Relaxed structures: amorphous SiO2/HfO2 with an oxide layer of 75% Ti and 25% U

Each slab has the added oxide between SiO2 below and HfO2 above. Learned potentials melted, quenched and relaxed it. DFT then relaxed only its middle, for up to 12 steps.

A slab (Hf24O114Si24Ti6U2), relaxed in r2SCAN:
170
Lattice="10.5 0 0 0 10.5 0 0 0 29" pbc="T T F"
O 9.739 0.756 5.001
O 1.187 9.284 5.13
O 9.006 8.667 5.329
O 8.738 3.546 5.428
O 8.251 6.157 5.412
Si 10.173 9.781 5.587
O 3.973 8.956 5.73
O 6.047 0.08 5.846
O 2.245 6.961 5.787
Si 9.345 2.083 5.911
O 5.645 2.652 5.937
O 3.972 4.904 5.937
O 6.487 8.022 5.999
Si 2.411 8.58 6.002
Si 8.047 7.609 6.126
Si 8.325 4.835 6.349
Si 5.438 9.182 6.405
O 3.032 2.526 6.455
Si 6.451 1.424 6.649
O 0.265 2.458 6.577
Si 4.377 3.445 6.569
Si 2.793 5.747 6.716
O 8.058 1.578 6.772
Si 1.647 2.975 7.21
O 1.712 4.614 7.188
O 6.914 4.845 7.196
O 10.213 9.863 7.208
O 9.506 5.06 7.462
O 2.159 9.079 7.538
O 8.411 7.379 7.735
O 3.34 6.514 8.028
O 5.422 9.258 8.048
O 4.755 3.789 8.129
O 0.404 7.352 8.131
O 5.941 1.275 8.182
Si 0.667 8.96 8.152
Si 9.608 6.411 8.36
O 1.731 2.239 8.639
Si 6.05 4.673 8.577
Si 6.018 10.401 9.02
O 5.414 5.978 9.364
O 7.552 10.108 9.524
Si 3.855 6.47 9.572
O 0.571 9.482 9.616
O 6.918 3.889 9.751
O 9.066 6.227 9.835
Si 1.721 2.431 10.245
O 5.074 0.123 10.309
O 0.943 3.85 10.373
O 3.638 7.872 10.418
O 2.967 5.461 10.481
O 0.857 1.24 10.914
O 8.062 1.75 10.915
Si 8.095 0.118 10.984
Si 0.583 10.174 11.044
O 3.07 2.535 11.136
Si 7.655 3.318 11.089
Si 1.648 4.987 11.287
Si 9.418 5.755 11.315
O 8.963 4.211 11.435
O 0.49 6.11 11.487
O 9.52 10.059 11.515
O 1.757 9.373 11.833
Si 3.135 8.481 11.861
Si 5.409 10.424 11.873
O 6.971 10.018 12.012
O 8.592 6.611 12.416
O 6.788 3.395 12.484
O 4.339 9.4 12.46
O 5.33 1.328 12.7
O 1.869 4.394 12.764
O 2.906 7.37 13.02
O 4.44 4.427 13.155
U 3.401 2.991 13.264
Si 6.461 2.21 13.543
O 2.653 1.309 13.764
O 7.825 1.505 13.965
O 0.198 7.507 14.2
O 8.592 9.248 14.212
O 0.153 0.721 14.366
U 8.729 7.199 14.387
Ti 1.961 7.236 14.583
O 6.777 7.245 14.578
Ti 8.954 0.371 14.83
O 5.548 2.424 14.89
O 2.053 3.277 15.178
Ti 1.484 1.491 15.393
O 2.067 5.674 15.564
O 9.644 5.318 15.683
O 5.647 9.716 15.793
Ti 0.692 4.339 16.034
O 2.398 8.064 16.079
O 10.47 2.648 16.217
Hf 5.123 1.002 16.339
O 8.591 7.655 16.385
Hf 6.311 7.972 16.445
O 8.557 0.459 16.643
O 3.215 1.254 16.602
O 0.974 0.525 16.884
O 6.889 5.951 16.932
O 4.669 7.007 17.238
Hf 2.708 6.467 17.4
Hf 8.797 5.835 17.565
Hf 9.816 1.474 17.809
O 0.957 5.037 17.795
O 5.992 1.051 18.064
O 6.257 3.757 18.063
O 9.114 3.81 18.15
Ti 5.666 5.447 18.326
O 7.078 8.63 18.311
O 3.772 9.724 18.319
O 3.795 4.906 18.401
Hf 2.296 0.564 18.475
O 0.176 10.231 18.837
O 0.842 2.231 19.017
O 9.53 7.095 19.064
O 2.125 7.464 19.061
Hf 7.1 10.475 19.18
O 3.491 2.042 19.318
O 7.452 5.671 19.27
O 8.314 1.607 19.384
Hf 7.505 3.504 19.643
Hf 0.376 4.004 19.569
O 5.423 7.067 19.809
Hf 3.882 8.504 19.808
Hf 0.271 8.595 19.804
Ti 3.792 3.642 19.905
Hf 7.406 7.559 20.038
O 8.783 9.3 20.32
O 5.555 4.222 20.371
O 2.146 4.458 20.386
O 2.149 9.695 20.357
O 5.674 9.71 20.368
O 9.154 4.383 20.496
O 0.302 3.171 21.995
O 3.827 3.172 21.998
O 7.315 3.169 22.001
O 0.317 8.422 21.994
O 3.837 8.423 21.991
O 7.327 8.42 21.996
O 0.318 0.449 22.187
O 3.822 0.451 22.185
O 7.321 0.451 22.193
O 0.319 5.697 22.194
O 3.825 5.698 22.194
O 7.321 5.7 22.2
Hf 2.07 4.591 22.478
Hf 5.573 4.585 22.487
Hf 9.067 4.585 22.484
Hf 2.071 9.84 22.471
Hf 5.573 9.836 22.475
Hf 9.069 9.835 22.477
Hf 0.314 1.922 23.578
Hf 3.819 1.921 23.579
Hf 7.317 1.922 23.586
Hf 0.323 7.174 23.58
Hf 3.828 7.176 23.579
Hf 7.325 7.176 23.586
O 2.062 3.221 23.945
O 2.078 8.474 23.943
O 2.068 0.781 23.997
O 5.564 0.776 24.002
O 9.07 0.776 24.004
O 5.567 3.219 23.964
O 9.06 3.219 23.962
O 2.074 6.034 24.003
O 5.572 6.03 24.011
O 9.076 6.029 24.008
O 5.578 8.472 23.954
O 9.074 8.471 23.956

A slab (Hf24O114Si24Ti6U2), relaxed in r2SCAN:
170
Lattice="10.5 0 0 0 10.5 0 0 0 29" pbc="T T F"
O 8.508 2.124 5.189
O 2.84 7.321 5.239
O 8 7.351 5.2
O 0.157 7.94 5.157
O 0.565 1.267 5.344
O 5.884 2.443 5.429
O 5.411 6.386 5.404
O 2.162 9.77 5.354
O 3.276 1.653 5.56
O 7.429 4.682 5.558
O 9.048 9.944 5.555
Si 1.643 8.293 5.737
Si 9.534 1 5.822
Si 9.2 8.319 5.806
Si 7.337 3.072 5.863
Si 6.974 6.236 5.876
Si 1.981 0.748 5.969
Si 3.934 6.487 6.099
O 3.195 5.057 6.324
Si 4.66 1.943 6.379
O 4.979 0.571 7.194
O 1.437 8.235 7.333
O 9.583 1.3 7.426
O 9.196 7.953 7.409
O 7.467 2.858 7.471
O 4.41 3.12 7.468
O 7.012 6.582 7.477
O 4.149 7.168 7.54
O 1.915 0.639 7.615
Si 3.121 4.091 7.612
O 1.792 3.168 7.744
O 7.395 0.229 8.041
Si 8.22 1.629 8.229
Si 5.835 0.018 8.447
Si 8.152 7.243 8.437
Si 1.863 1.843 8.706
O 5.519 8.977 8.83
O 3.266 4.95 8.942
O 8.895 5.877 8.916
Si 1.569 7.965 8.936
Si 4.555 7.683 8.976
O 0.954 6.487 9.217
O 3.105 8.158 9.472
O 3.203 1.892 9.581
O 5.615 0.993 9.738
O 8.612 2.164 9.699
O 0.671 1.822 9.816
O 7.926 8.118 9.775
Si 10.155 5.796 9.913
O 5.111 6.445 9.913
Si 4.314 5.012 10.148
O 0.948 8.942 10.116
O 5.156 3.623 10.215
O 10.389 4.249 10.234
Si 4.598 2.087 10.36
Si 9.949 2.69 10.495
O 9.719 6.721 11.198
Si 8.444 7.743 11.293
O 3.434 5.051 11.492
Si 1.783 8.911 11.542
O 2.966 10.032 11.669
O 4.301 1.768 11.921
O 2.388 7.436 11.866
O 9.621 2.613 12.074
O 7.234 7.039 12.068
O 8.817 9.066 12.139
Si 3.11 6.195 12.577
Si 3.206 0.823 12.652
O 7.117 4.288 12.71
O 0.805 9.264 12.761
O 1.85 1.58 13.084
Ti 6.449 5.847 13.142
O 4.623 6.58 13.141
Si 9.824 9.269 13.396
Hf 8.828 3.636 13.659
O 2.294 5.576 13.81
O 3.856 0.267 14.049
O 9.729 5.329 14.009
O 9.714 0.177 14.16
O 6.404 8.866 14.3
Ti 0.602 1.359 14.441
O 9.696 8.093 14.505
O 2.893 8.217 14.51
U 4.663 8.562 14.475
O 10.217 2.759 14.847
O 6.836 6.002 14.876
Ti 10.089 6.527 15.288
O 7.647 3.431 15.35
O 4.85 4.349 15.679
U 3.044 5.464 15.825
Ti 3.571 0.627 15.956
O 1.617 1.143 16.032
O 1.877 4.103 15.996
Ti 6.582 4.619 16.117
O 4.446 6.91 16.157
O 4.71 1.865 16.295
O 4.521 9.635 16.279
O 1.177 6.734 16.419
O 8.946 6.214 16.624
O 6.494 5.878 17.799
O 3.147 0.616 17.937
O 9.961 0.606 17.907
O 6.614 3.309 17.947
Hf 1.282 1.792 18.04
O 10.086 3.136 18.032
O 3.102 5.848 18.006
O 6.655 0.757 18.054
O 10.14 8.161 18.132
O 2.951 8.326 18.127
O 6.56 8.397 18.055
O 3.052 3.087 18.166
Hf 8.215 7.201 18.199
Hf 4.883 1.903 18.31
Hf 4.802 7.188 18.266
Ti 1.375 7.283 18.263
Hf 8.357 1.823 18.375
O 1.04 5.769 19.316
Hf 3.057 4.483 19.54
Hf 6.562 4.595 19.509
O 8.434 5.671 19.484
Hf 10.081 9.747 19.504
Hf 3.067 9.803 19.544
Hf 6.575 9.831 19.536
O 1.308 0.474 19.612
Hf 10.085 4.39 19.578
O 4.851 5.74 19.729
O 4.823 0.455 19.786
O 8.369 0.453 19.857
O 1.312 3.243 20.02
O 4.871 3.237 19.971
O 8.295 3.156 19.987
O 1.321 8.449 20.002
O 4.804 8.447 19.957
O 8.317 8.435 19.962
O 3.073 4.342 21.661
O 6.57 4.348 21.659
O 10.072 4.343 21.656
O 3.074 9.59 21.66
O 6.572 9.597 21.657
O 10.069 9.593 21.657
O 10.072 7.065 21.848
O 3.071 1.813 21.853
O 6.571 1.82 21.851
O 10.072 1.816 21.853
O 3.071 7.063 21.854
O 6.571 7.07 21.857
Hf 1.322 2.93 22.142
Hf 4.82 2.933 22.142
Hf 8.322 2.934 22.139
Hf 1.322 8.179 22.139
Hf 4.82 8.182 22.144
Hf 8.322 8.184 22.14
Hf 3.071 0.343 23.244
Hf 6.571 0.347 23.241
Hf 10.07 0.345 23.242
Hf 3.071 5.593 23.246
Hf 6.571 5.597 23.245
Hf 10.071 5.596 23.24
O 1.321 4.3 23.613
O 4.822 4.301 23.617
O 8.322 4.302 23.613
O 1.319 9.549 23.611
O 4.822 9.551 23.617
O 8.321 9.552 23.615
O 1.321 1.491 23.672
O 4.82 1.493 23.668
O 8.32 1.494 23.666
O 1.318 6.742 23.668
O 4.819 6.743 23.672
O 8.324 6.744 23.667

A slab (Hf24O114Si24Ti6U2), relaxed in r2SCAN:
170
Lattice="10.5 0 0 0 10.5 0 0 0 30" pbc="T T F"
O 2.934 7.616 5.39
O 2.021 5.082 5.543
O 2.283 10.496 5.758
O 10.009 3.853 5.909
O 4.697 5.555 5.948
Si 3.159 6.142 6.074
O 1.854 2.555 6.163
O 7.084 4.106 6.164
Si 1.091 3.98 6.342
Si 2.674 8.983 6.272
O 6.705 0.15 6.522
Si 2.622 1.268 6.742
O 4.266 1.364 6.729
O 9.384 10.019 6.718
Si 8.585 3.684 6.755
Si 6.032 5.204 6.838
O 4.204 9.258 6.849
Si 5.177 0.056 7.129
O 8.49 2.088 7.099
O 6.965 6.523 7.091
O 1.292 8.655 7.103
Si 8.154 0.487 7.25
O 9.471 7.399 7.322
Si 10.236 8.835 7.514
O 2.877 6.383 7.661
O 1.141 4.42 7.908
O 8.774 4.814 7.935
Si 8.352 6.4 7.954
O 2.164 1.002 8.301
O 5.543 4.683 8.312
Si 2.068 5.465 8.724
O 5.476 10.496 8.691
O 8.065 0.122 8.828
O 10.206 9.215 9.095
O 4.084 2.469 9.374
Si 4.59 4.017 9.484
O 1.067 6.456 9.548
O 8.82 6.477 9.535
Si 2.849 1.432 9.688
O 3.199 4.826 9.668
Si 8.842 9.669 9.847
O 7.708 8.528 9.934
Si 4.914 10.06 10.19
O 3.365 0.004 10.256
Si 10.181 6.233 10.378
O 5.216 8.488 10.517
O 1.733 2.059 10.652
O 5.47 4.119 10.815
O 10.368 4.692 10.868
Si 6.689 8.026 11.064
O 6.692 6.434 11.215
O 9.128 10.277 11.326
O 5.487 0.266 11.533
O 7.977 3.992 11.485
Si 6.63 4.873 11.623
O 9.986 7.082 11.755
Si 9.502 4.017 12.041
Si 1.276 2.106 12.2
O 10.235 2.603 12.327
O 7.209 8.83 12.393
Si 8.193 10.15 12.652
O 1.314 0.627 12.845
O 7.343 1.045 12.898
O 2.35 3.089 12.958
Si 5.765 0.652 13.091
O 6.249 4.872 13.161
O 4.655 1.788 13.399
O 9.529 4.885 13.418
Ti 9.971 6.964 13.616
O 0.575 8.405 13.837
Si 3.498 2.744 14.061
O 8.851 9.895 14.101
Ti 1.293 9.964 14.225
O 5.891 10.132 14.435
O 8.433 6.921 14.546
O 4.251 4.091 14.592
Si 5.608 4.988 14.603
O 3.06 9.605 14.686
O 2.588 6.878 14.809
O 5.369 6.548 14.982
O 2.715 1.934 15.239
O 0.204 6.086 15.295
Hf 8.877 5.064 15.446
O 6.853 4.349 15.526
Ti 4.019 7.66 15.548
Hf 7.585 9.692 15.668
O 0.651 0.211 15.793
O 9.935 3.31 15.917
Ti 3.76 0.245 16.024
O 5.161 1.596 15.964
Ti 1.68 6.412 16.34
O 9.361 8.78 16.612
O 1.922 4.418 16.741
O 7.648 0.754 16.87
O 1.505 8.28 16.909
O 4.224 9.131 16.864
U 0.979 2.608 16.985
O 3.572 6.672 17.014
U 6.278 2.651 17.076
O 4.762 3.972 17.329
O 8.836 5.796 17.303
Ti 0.298 9.692 17.322
O 6.963 8.745 17.418
O 2.851 0.762 17.479
O 0.202 1.123 18.054
Hf 8.498 7.599 18.146
O 7.589 3.385 18.215
O 5.642 1.179 18.54
O 1.72 6.27 18.541
Hf 3.395 4.77 18.628
Hf 2.995 8.27 18.647
O 10.265 3.679 18.654
O 2.217 2.887 18.756
Hf 7.179 10.316 18.911
O 1.212 9.37 19.044
O 9.142 9.544 19.122
O 7.152 6.337 19.154
Hf 3.691 1.341 19.315
O 4.212 6.569 19.315
Hf 8.609 4.81 19.363
O 9.649 6.827 19.618
O 3.899 9.792 19.603
O 4.494 3.396 19.789
O 6.358 8.829 20.149
Hf 0.698 3.008 20.355
Hf 0.927 6.337 20.387
Hf 5.755 6.879 20.489
O 1.913 1.197 20.616
O 2.146 4.672 20.584
Hf 0.209 10.237 20.573
O 7.365 0.568 20.691
O 2.384 7.79 20.736
O 9.887 1.482 20.898
O 7.383 4.119 20.864
O 9.956 4.663 20.96
O 4.553 1.284 21.147
Hf 5.56 3.245 21.653
O 4.758 5.319 21.714
Hf 5.633 10.155 21.694
O 7.134 6.569 22.021
O 5.053 7.979 22.276
O 1.526 9.787 22.275
O 1.162 3.143 22.4
O 1.38 6.403 22.415
O 9.537 9.762 22.398
Hf 2.738 1.151 22.537
Hf 8.344 1.008 22.689
O 6.492 1.778 22.686
O 3.786 2.969 22.689
Hf 2.68 4.764 22.714
Hf 8.377 4.831 22.654
O 9.423 6.621 22.652
Hf 2.969 8.188 22.723
O 9.032 2.927 22.894
O 3.965 10.112 22.961
Hf 8.039 8.13 23.06
O 7.036 9.924 23.058
O 6.467 4.343 23.434
Hf 5.594 6.207 23.513
O 3.599 6.354 23.775
Hf 0.345 9.861 23.988
Hf 0.169 2.976 24.094
Hf 0.283 6.514 24.113
O 1.557 1.192 24.2
O 9.553 1.011 24.381
O 1.549 4.618 24.423
O 9.573 4.801 24.434
O 1.638 8.239 24.353
O 6.87 7.334 24.465
O 9.611 8.271 24.538

A slab (Hf24O114Si24Ti6U2), relaxed in r2SCAN:
170
Lattice="10.5 0 0 0 10.5 0 0 0 30" pbc="T T F"
O 0.076 7.246 5.489
O 2.615 6.814 5.665
O 7.717 6.801 6.018
O 3.907 4.44 6.069
O 1.752 9.341 6.13
O 5.443 2.107 6.155
O 6.523 4.466 6.206
Si 1.427 7.761 6.24
O 3.986 0.092 6.315
O 5.176 6.732 6.307
Si 9.23 7.217 6.418
Si 3.738 6.014 6.497
O 6.92 10.473 6.501
Si 5.208 3.607 6.632
O 9.103 8.836 6.603
Si 5.449 0.635 6.835
Si 6.545 5.991 6.774
Si 2.524 10.424 7.062
O 1.488 1.186 7.288
Si 8.323 10.082 7.271
O 9.348 0.839 7.473
O 10.342 3.313 7.502
O 9.539 5.99 7.462
O 1.266 7.563 7.857
Si 0.108 1.765 7.983
O 3.376 6.123 8.082
O 5.057 3.62 8.249
Si 10.142 4.735 8.282
O 6.45 5.825 8.424
O 5.37 0.556 8.454
O 2.964 9.984 8.581
O 7.96 9.428 8.698
O 1.083 5.178 8.893
Si 2.001 6.512 8.853
Si 5.653 4.68 9.312
Si 4.172 0.146 9.46
O 0.371 1.63 9.58
O 9.224 4.77 9.637
O 4.73 9.262 10.04
O 2.399 7.206 10.205
O 6.383 3.623 10.29
Si 8.034 9.066 10.305
O 8.568 2.304 10.432
O 4.762 5.504 10.413
O 3.855 1.145 10.641
O 9.468 8.464 10.833
Si 10.098 2.072 10.932
O 6.811 8.129 10.947
O 7.766 10.482 11.036
Si 9.579 4.784 11.242
Si 7.465 3.083 11.308
O 3.411 3.52 11.279
Si 5.36 8.776 11.403
O 0.121 3.541 11.455
Si 4.117 4.868 11.766
O 10.104 6.174 11.826
Si 2.726 7.286 11.771
Si 3.359 2.042 11.87
O 8.202 4.342 12.023
Si 10.24 7.775 12.133
O 4.176 7.939 12.128
O 10.001 1.018 12.158
O 1.388 7.992 12.323
Si 6.997 0.368 12.385
O 1.905 1.681 12.361
O 6.846 2.016 12.412
O 2.934 5.796 12.366
O 5.59 10.071 12.371
O 5.208 4.514 12.936
O 4.242 1.977 13.271
O 9.779 8.349 13.548
O 7.718 10.294 13.688
U 0.609 1.174 13.95
O 1.566 10.011 14.1
O 9.966 2.719 14.553
U 5.195 3.223 14.576
Si 8.121 0.158 15.185
O 3.619 4.33 15.237
O 10.393 6.41 15.184
Hf 0.495 8.496 15.215
O 9.734 0.018 15.265
O 7.28 1.55 15.498
O 6.424 4.409 15.581
O 1.526 1.825 15.736
O 4.721 1.956 16.134
O 1.993 7.334 16.312
Ti 10.324 3.119 16.379
O 7.497 9.823 16.434
Hf 2.87 5.593 16.673
Ti 9.639 6.229 16.706
O 1.571 9.77 16.723
O 8.967 4.394 16.77
O 4.81 6.166 16.927
O 7.798 6.947 16.911
O 9.848 8.288 16.86
Hf 2.877 0.797 16.959
Ti 6.286 0.908 17.013
O 1.183 4.216 16.955
Ti 6.487 5.65 16.974
O 4.713 10.226 17.081
O 9.798 2.165 17.849
O 6.86 2.17 18.183
O 0.284 6.529 18.212
Hf 8.207 8.738 18.226
O 2.611 2.271 18.306
Hf 1.213 8.462 18.293
O 6.947 4.841 18.59
O 2.839 4.995 18.624
Ti 8.446 3.443 18.744
O 6.67 10.235 18.668
O 3.28 7.722 18.798
Hf 4.744 9.15 18.839
O 2.889 10.273 18.796
O 6.183 7.704 18.943
O 10 9.686 18.855
Ti 1.403 3.708 18.961
O 10.071 4.293 19.158
O 8.56 7.355 19.685
Hf 10.056 0.757 20.208
Hf 6.583 1.145 20.199
Hf 2.924 1.21 20.218
O 4.79 2.007 20.198
O 1.121 2.325 20.219
O 8.403 2.301 20.164
Hf 10.124 6.141 20.179
Hf 6.721 6.181 20.182
Hf 2.947 6.292 20.209
O 1.204 7.509 20.264
O 4.838 5.546 20.622
O 4.874 10.004 20.638
O 1.435 4.928 20.651
O 8.314 5.031 20.739
O 8.288 10.329 20.737
O 1.289 10.373 20.768
O 3.069 0.96 22.342
O 6.575 0.956 22.34
O 10.078 0.961 22.342
O 3.064 6.208 22.325
O 6.574 6.202 22.321
O 10.081 6.208 22.323
O 3.076 3.679 22.535
O 6.576 3.674 22.526
O 10.076 3.678 22.535
O 3.075 8.933 22.525
O 6.576 8.928 22.519
O 10.079 8.932 22.525
Hf 1.326 4.796 22.814
Hf 4.827 4.79 22.809
Hf 8.326 4.789 22.809
Hf 4.827 10.046 22.817
Hf 8.328 10.046 22.818
Hf 1.326 10.052 22.823
Hf 3.076 2.209 23.929
Hf 6.576 2.207 23.925
Hf 10.076 2.209 23.929
Hf 3.074 7.457 23.91
Hf 6.577 7.454 23.905
Hf 10.078 7.456 23.91
O 1.325 0.913 24.305
O 4.826 0.91 24.295
O 8.326 0.908 24.297
O 1.326 3.358 24.348
O 4.829 3.355 24.348
O 8.323 3.354 24.347
O 1.325 6.163 24.288
O 4.824 6.161 24.276
O 8.327 6.158 24.277
O 1.326 8.606 24.342
O 4.828 8.601 24.337
O 8.325 8.599 24.335

A slab (Hf24O114Si24Ti6U2), relaxed in r2SCAN:
170
Lattice="10.5 0 0 0 10.5 0 0 0 29" pbc="T T F"
O 3.533 9.895 5.003
O 1.272 0.677 5.092
O 3.287 2.171 5.059
O 9.991 2.781 5.446
O 3.229 7.18 5.352
Si 2.821 0.724 5.606
O 2.45 4.68 5.569
O 5.011 3.895 5.746
O 9.232 0.253 5.795
Si 0.002 1.269 5.853
O 7.404 2.807 5.902
Si 3.462 3.5 5.965
Si 3.416 8.642 6.033
Si 2.376 6.126 6.264
Si 8.826 3.444 6.373
O 0.836 6.633 6.426
O 8.62 5.064 6.472
Si 6.089 3.212 6.75
O 1.993 8.897 6.829
O 7.237 9.408 6.92
O 4.726 8.61 6.966
Si 8.752 9.887 7.094
O 3.221 0.674 7.212
O 6.768 6.92 7.166
O 9.786 8.64 7.267
O 0.48 1.343 7.412
Si 0.744 7.982 7.356
O 5.498 1.942 7.572
O 3.233 3.182 7.565
Si 7.53 5.58 7.588
Si 6.188 8.374 7.584
O 6.457 4.384 7.801
O 3.021 6.167 7.778
O 9.069 2.975 7.915
Si 3.953 1.817 8.114
O 8.807 0.345 8.414
Si 9.789 1.639 8.473
O 1.144 7.601 8.892
O 8.179 5.873 9.069
Si 2.521 6.789 9.215
O 6.108 8.637 9.182
O 3.988 1.399 9.633
O 3.742 7.697 9.726
O 10.379 1.828 9.928
Si 5.238 7.847 10.31
O 2.167 5.828 10.486
O 6.019 6.446 10.515
Si 7.566 5.949 10.577
Si 4.254 1.843 11.157
O 7.539 4.48 11.24
O 5.712 2.536 11.309
O 3.014 2.842 11.439
Si 9.969 1.907 11.479
O 8.457 6.955 11.509
O 8.37 2.073 11.614
O 5.091 8.603 11.726
Si 7.127 3.075 11.896
O 0.348 3.172 12.035
O 4.068 0.588 12.124
Si 1.919 6.101 12.07
O 0.028 0.611 12.257
O 0.378 6.452 12.335
Si 1.881 3.141 12.534
Si 9.435 7.031 12.813
O 2.261 4.69 12.912
O 3.044 6.929 12.862
Ti 4.426 9.586 13.063
O 7 3.207 13.499
O 5.611 5.971 13.474
O 9.699 8.408 13.645
O 2.252 9.729 13.56
O 6.125 10.229 13.574
O 2.031 2.173 13.814
O 8.696 6.159 14.019
U 0.689 0.036 14.184
Hf 3.8 5.639 14.294
Ti 6.865 6.289 14.672
O 4.693 3.59 14.802
O 9.804 1.181 14.876
Si 6.323 3.351 14.943
O 4.49 8.701 14.855
O 4.357 0.809 15.129
O 7.234 7.967 15.182
O 2.331 4.433 15.484
Hf 3.084 2.336 15.571
O 2.758 6.808 15.61
U 6.083 10.276 15.575
O 6.957 4.638 15.721
Hf 9.315 7.678 15.698
O 0.494 9.031 15.733
O 8.049 10.245 15.799
O 6.741 2.111 15.913
O 1.63 0.988 16.104
O 0.228 6.238 16.078
O 5.217 6.308 16.055
Si 1.718 5.713 16.313
Ti 4.202 7.886 16.534
Ti 8.851 1.358 16.642
O 8.161 6.46 17.244
O 5.425 9.141 17.156
O 9.765 2.848 17.359
O 2.578 2.843 17.46
O 9.401 8.547 17.539
O 2.663 8.419 17.556
O 10.084 0.489 17.721
Hf 6.415 5.516 17.738
Hf 0.812 9.347 17.694
O 4.683 1.225 17.768
Ti 1.066 1.821 17.921
O 2.084 5.577 17.915
O 7.504 1.021 17.952
Ti 6.042 2.436 18.266
O 4.889 4.004 18.277
O 7.442 3.851 18.416
O 4.597 6.964 18.456
O 1.955 0.36 18.718
Hf 8.963 7.302 19.07
Hf 2.976 3.862 19.197
Hf 2.481 7.211 19.244
O 0.621 7.879 19.182
O 0.924 3.15 19.284
Hf 9.385 3.626 19.328
O 6.955 6.624 19.426
Hf 4.092 0.42 19.503
O 5.883 9.701 19.674
Hf 7.602 0.325 19.809
O 5.977 1.708 19.889
O 9.304 5.495 19.909
Hf 5.506 7.82 20.005
O 3.499 8.853 20.143
O 8.412 8.994 20.146
O 8.676 2.005 20.234
O 3.359 2.149 20.186
O 3.131 5.582 20.243
O 4.707 7.311 21.849
O 4.705 0.312 21.853
O 9.956 0.302 21.867
O 4.705 3.809 21.853
O 9.958 3.804 21.869
O 9.958 7.306 21.87
O 2.178 0.306 22.048
O 2.177 7.309 22.047
O 7.43 0.315 22.06
O 2.18 3.809 22.051
O 7.432 3.812 22.058
O 7.434 7.314 22.058
Hf 3.297 2.058 22.334
Hf 3.296 5.561 22.334
Hf 3.296 9.059 22.332
Hf 8.548 2.062 22.354
Hf 8.549 5.562 22.354
Hf 8.548 9.065 22.352
Hf 0.716 0.305 23.447
Hf 5.957 0.314 23.442
Hf 0.717 3.806 23.449
Hf 5.958 3.813 23.441
Hf 0.716 7.307 23.448
Hf 5.958 7.314 23.438
O 4.667 2.065 23.81
O 9.925 2.056 23.822
O 4.665 5.566 23.808
O 9.921 5.554 23.827
O 4.665 9.063 23.806
O 9.921 9.062 23.826
O 1.867 2.055 23.866
O 7.108 2.065 23.876
O 1.864 5.56 23.866
O 7.105 5.564 23.871
O 1.865 9.054 23.866
O 7.105 9.065 23.872
